Relaxed structures: P41212 TeO2(100) on P-3m1 Mg3Sb2(0001)

1 cell of TeO2(100) on 2 of Mg3Sb2(0001), with [010] along [11-20]; the film is strained by +3.9% and −4.5% in the plane and +1.1% along its normal. The learned potential PET-MAD placed the film on the substrate, for up to three pairs of terminations. DFT then relaxed up to 6 Å on each side of the interface, with the rest of the substrate held and the rest of the film rigid, and the same atoms of each slab alone.

The interface (24 Mg, 32 O, 16 Sb and 16 Te atoms), relaxed in r2SCAN+rVV10:
88
Lattice="4.5591 0 0 0 7.8965 0 0 0 60.48" pbc="T T F"
Mg 2.277 1.322 6.587
Mg 4.557 5.27 6.587
Sb 4.557 2.638 7.299
Sb 2.278 6.586 7.299
Mg 0.008 0.003 9.035
Mg 2.287 3.952 9.035
Sb 2.28 1.315 10.624
Sb 0.001 5.263 10.624
Mg 0 2.632 11.629
Mg 2.28 6.58 11.629
Mg 2.28 1.316 13.547
Mg 0 5.264 13.547
Sb 0 2.632 14.552
Sb 2.28 6.58 14.552
Mg 0 0 16.19
Mg 2.28 3.948 16.19
Sb 2.28 1.316 17.827
Sb 0 5.264 17.827
Mg 0 2.632 18.832
Mg 2.28 6.58 18.832
Mg 2.28 1.316 20.75
Mg 0 5.264 20.75
Sb 0 2.632 21.755
Sb 2.28 6.58 21.755
Mg 0 0 23.393
Mg 2.28 3.948 23.393
Sb 2.28 1.316 25.03
Sb 0 5.264 25.03
Mg 0 2.632 26.036
Mg 2.28 6.58 26.036
Mg 2.28 1.316 27.953
Mg 0 5.264 27.953
Sb 0.014 2.643 28.932
Sb 2.272 6.599 28.941
Mg 4.515 0.104 30.474
Mg 2.227 4.88 31.194
Sb 2.24 1.783 31.819
Sb 4.513 6.051 32.654
Mg 4.531 3.235 32.795
Mg 2.223 6.128 34.525
Te 2.43 1.742 34.644
O 4.18 2.627 34.658
O 2.858 7.869 35.326
O 1.626 4.579 35.552
Te 0.298 3.817 36.623
O 1.055 2.208 37.053
Te 4.227 7.819 37.343
O 2.988 6.421 37.699
O 3.35 1.291 38.209
O 1.137 4.568 38.361
O 0.706 7.377 39.011
Te 1.898 5.918 39.405
Te 2.042 1.995 39.712
O 3.257 3.392 40.11
O 2.653 0.546 40.783
O 0.369 5.471 40.839
O 0.943 2.535 41.42
Te 4.366 3.987 41.877
Te 4.165 0.041 42.158
O 3.013 6.492 42.603
O 3.609 1.531 43.198
O 1.318 4.488 43.251
O 0.748 7.43 43.849
Te 1.88 5.971 44.296
Te 2.092 2.023 44.56
O 3.223 3.483 45.013
O 2.653 0.546 45.614
O 0.369 5.471 45.669
O 0.943 2.535 46.25
Te 4.366 3.987 46.708
Te 4.165 0.041 46.988
O 3.013 6.492 47.433
O 3.609 1.531 48.028
O 1.318 4.488 48.081
O 0.691 7.36 48.737
Te 1.871 5.947 49.177
Te 2.116 2.012 49.428
O 3.31 3.419 49.892
O 2.773 0.567 50.439
O 0.445 5.354 50.604
O 1.035 2.518 51.184
Te 4.374 3.884 51.638
Te 4.144 0.231 51.997
O 2.758 6.677 52.275
O 3.513 1.609 52.983
O 1.253 4.478 53.18
O 0.396 7.175 53.809
Te 1.91 6.08 53.884

The strained slab of P41212 TeO2(100) alone (32 O and 16 Te atoms), relaxed in r2SCAN+rVV10:
48
Lattice="4.5591 0 0 0 7.8965 0 0 0 32" pbc="T T F"
Te 2.132 2.195 6.564
O 3.653 3.26 6.65
O 2.749 0.599 7.279
O 0.499 5.6 7.486
O 1.284 2.802 8.165
Te 4.457 4.221 8.471
Te 4.2 7.884 8.819
O 2.973 6.537 9.27
O 3.591 1.463 9.841
O 1.264 4.574 10.009
O 0.703 7.408 10.547
Te 1.905 6.021 11.021
Te 2.151 2.054 11.267
O 3.32 3.468 11.704
O 2.707 0.599 12.355
O 0.422 5.525 12.411
O 0.996 2.588 12.992
Te 4.419 4.04 13.449
Te 4.218 0.094 13.73
O 3.066 6.545 14.175
O 3.663 1.584 14.77
O 1.371 4.541 14.823
O 0.802 7.483 15.421
Te 1.933 6.024 15.868
Te 2.146 2.076 16.132
O 3.276 3.536 16.585
O 2.707 0.599 17.186
O 0.422 5.525 17.241
O 0.996 2.588 17.822
Te 4.419 4.04 18.279
Te 4.218 0.094 18.56
O 3.066 6.545 19.005
O 3.663 1.584 19.6
O 1.371 4.541 19.653
O 0.744 7.413 20.309
Te 1.924 6 20.749
Te 2.169 2.065 21
O 3.364 3.472 21.464
O 2.826 0.62 22.011
O 0.498 5.407 22.176
O 1.088 2.571 22.756
Te 4.427 3.937 23.21
Te 4.197 0.284 23.569
O 2.812 6.731 23.847
O 3.566 1.662 24.555
O 1.307 4.532 24.752
O 0.45 7.228 25.381
Te 1.963 6.133 25.456
